Relaxed crystal structures

Tl3(SO4)F (P-43m), relaxed in r2SCAN+rVV10:
{"group": "P-43m", "cell": {"a": 5.532}, "sites": [["Tl", "3c", 0, 0.5, 0.5], ["S", "1a", 0, 0, 0], ["O", "4e", 0.1551, 0.1551, 0.1551], ["F", "1b", 0.5, 0.5, 0.5]]}

TlF (Cmcm), relaxed in r2SCAN+rVV10:
{"group": "Cmcm", "cell": {"a": 3.745, "b": 11.967, "c": 4.481}, "sites": [["Tl", "4c", 0, 0.368, 0.25], ["F", "4c", 0, 0.732, 0.25]]}

TlF (P4/nmm), relaxed in r2SCAN+rVV10:
{"group": "P4/nmm", "origin": 2, "cell": {"a": 4.24, "c": 4.765}, "sites": [["Tl", "2c", 0.25, 0.25, 0.2865], ["F", "2a", 0.75, 0.25, 0]]}

TlF (P42/m), relaxed in r2SCAN+rVV10:
{"group": "P4_2/m", "cell": {"a": 5.635, "c": 5.241}, "sites": [["Tl", "4j", 0.267, 0.2445, 0], ["F", "4j", -0.1689, 0.199, 0]]}

TlF (Cmcm), relaxed in r2SCAN+rVV10:
{"group": "Cmcm", "cell": {"a": 15.935, "b": 5.989, "c": 5.159}, "sites": [["Tl", "4c", 0, 0.2634, 0.25], ["Tl", "8g", 0.1624, 0.7341, 0.25], ["F", "4c", 0, 0.8607, 0.25], ["F", "8g", 0.1633, 0.1424, 0.25]]}

TlF (Imm2), relaxed in r2SCAN+rVV10:
{"group": "Imm2", "cell": {"a": 18.501, "b": 3.712, "c": 5.964}, "sites": [["Tl", "2a", 0, 0, 0.262], ["Tl", "4c", 0.4001, 0, 0.2358], ["Tl", "4c", 0.1943, 0, 0.2729], ["F", "2a", 0, 0, 0.8561], ["F", "4c", 0.4032, 0, 0.638], ["F", "4c", 0.1985, 0, 0.8541]]}
